Relaxed crystal structures

Cs4Pd(PO4)2 (P-1), relaxed in HSE06:
{"group": "P-1", "cell": {"a": 6.433, "b": 7.273, "c": 7.733, "alpha": 80.76, "beta": 72.85, "gamma": 72.2}, "sites": [["Cs", "2i", 0.2935, 0.7716, 0.5037], ["Cs", "2i", 0.3101, 0.3063, 0.1167], ["Pd", "1a", 0, 0, 0], ["P", "2i", 0.1422, 0.2379, 0.7213], ["O", "2i", 0.1067, 0.7633, 0.1644], ["O", "2i", 0.1804, 0.2052, 0.5247], ["O", "2i", 0.2004, 0.4168, 0.7464], ["O", "2i", 0.2795, 0.0526, 0.8209]]}

CsAgP2O6 (P21/c), relaxed in HSE06:
{"group": "P2_1/c", "cell": {"a": 6.624, "b": 13.705, "c": 7.602, "beta": 97.79}, "sites": [["Cs", "4e", 0.2279, 0.1568, 0.2398], ["Ag", "4e", 0.3083, 0.0284, 0.6914], ["P", "4e", 0.1843, 0.6402, 0.876], ["P", "4e", 0.329, 0.6667, 0.5259], ["O", "4e", 0.0252, 0.1539, 0.5797], ["O", "4e", 0.1733, 0.6689, 0.67], ["O", "4e", 0.2321, 0.6101, 0.3707], ["O", "4e", 0.2893, 0.5443, 0.9082], ["O", "4e", 0.3386, 0.7195, 0.9749], ["O", "4e", 0.46, 0.1435, 0.8907]]}

CsNbB2O6 (Pmn21), relaxed in HSE06:
{"group": "Pmn2_1", "cell": {"a": 7.561, "b": 4.028, "c": 9.782}, "sites": [["Cs", "2a", 0, 0.0212, 0], ["Nb", "2a", 0, 0.4013, 0.388], ["B", "4b", 0.1631, 0.5069, 0.6766], ["O", "2a", 0, 0.5231, 0.7429], ["O", "2a", 0, 0.9619, 0.387], ["O", "4b", 0.1759, 0.4582, 0.5405], ["O", "4b", 0.1904, 0.4558, 0.2546]]}

CsPO3 (Pnma), relaxed in HSE06:
{"group": "Pnma", "cell": {"a": 4.595, "b": 6.554, "c": 13.558}, "sites": [["Cs", "4c", 0.2261, 0.25, 0.0934], ["P", "4c", 0.3203, 0.25, 0.8207], ["O", "4c", 0.1543, 0.25, 0.7164], ["O", "8d", 0.2314, 0.5547, 0.3736]]}

Cs2Al2O(PO4)2 (P-1), relaxed in HSE06:
{"group": "P-1", "cell": {"a": 4.967, "b": 7.18, "c": 8.225, "alpha": 96.74, "beta": 106.87, "gamma": 108.83}, "sites": [["Cs", "2i", 0.2241, 0.7984, 0.6445], ["Al", "2i", 0.1482, 0.2355, 0.9696], ["P", "2i", 0.3882, 0.6499, 0.2226], ["O", "1a", 0, 0, 0], ["O", "2i", 0.0983, 0.6993, 0.1939], ["O", "2i", 0.2826, 0.4162, 0.1695], ["O", "2i", 0.404, 0.2647, 0.5922], ["O", "2i", 0.4675, 0.2594, 0.9083]]}

CsAsO3 (Pbcm), relaxed in HSE06:
{"group": "Pbcm", "cell": {"a": 6.27, "b": 14.517, "c": 5.205}, "sites": [["Cs", "4d", 0.1705, 0.118, 0.25], ["As", "4d", 0.3165, 0.8184, 0.25], ["O", "4c", 0.7888, 0.25, 0], ["O", "4d", 0.1725, 0.9122, 0.25], ["O", "4d", 0.4235, 0.3206, 0.25]]}

CsTaB2O6 (Pmn21), relaxed in HSE06:
{"group": "Pmn2_1", "cell": {"a": 7.592, "b": 3.925, "c": 9.841}, "sites": [["Cs", "2a", 0, -0.0118, 0], ["Ta", "2a", 0, 0.5527, 0.3856], ["B", "4b", 0.1626, 0.4962, 0.6745], ["O", "2a", 0, 0.0256, 0.3832], ["O", "2a", 0, 0.487, 0.7403], ["O", "4b", 0.1754, 0.5232, 0.5381], ["O", "4b", 0.1914, 0.5243, 0.2525]]}

Cs2TiGe3O9 (P63/m), relaxed in HSE06:
{"group": "P6_3/m", "cell": {"a": 7.237, "c": 10.419}, "sites": [["Cs", "4f", "1/3", "2/3", 0.0588], ["Ti", "2b", 0, 0, 0], ["Ge", "6h", 0.3698, 0.1425, 0.25], ["O", "6h", 0.4978, 0.4243, 0.25], ["O", "12i", 0.0388, 0.8008, 0.6077]]}

CsVO3 (Pbcm), relaxed in HSE06:
{"group": "Pbcm", "cell": {"a": 5.877, "b": 13.247, "c": 5.688}, "sites": [["Cs", "4d", 0.1883, 0.1004, 0.25], ["V", "4d", 0.3674, 0.8253, 0.25], ["O", "4c", 0.5585, 0.25, 0], ["O", "4d", 0.1003, 0.8581, 0.25], ["O", "4d", 0.4762, 0.4259, 0.25]]}
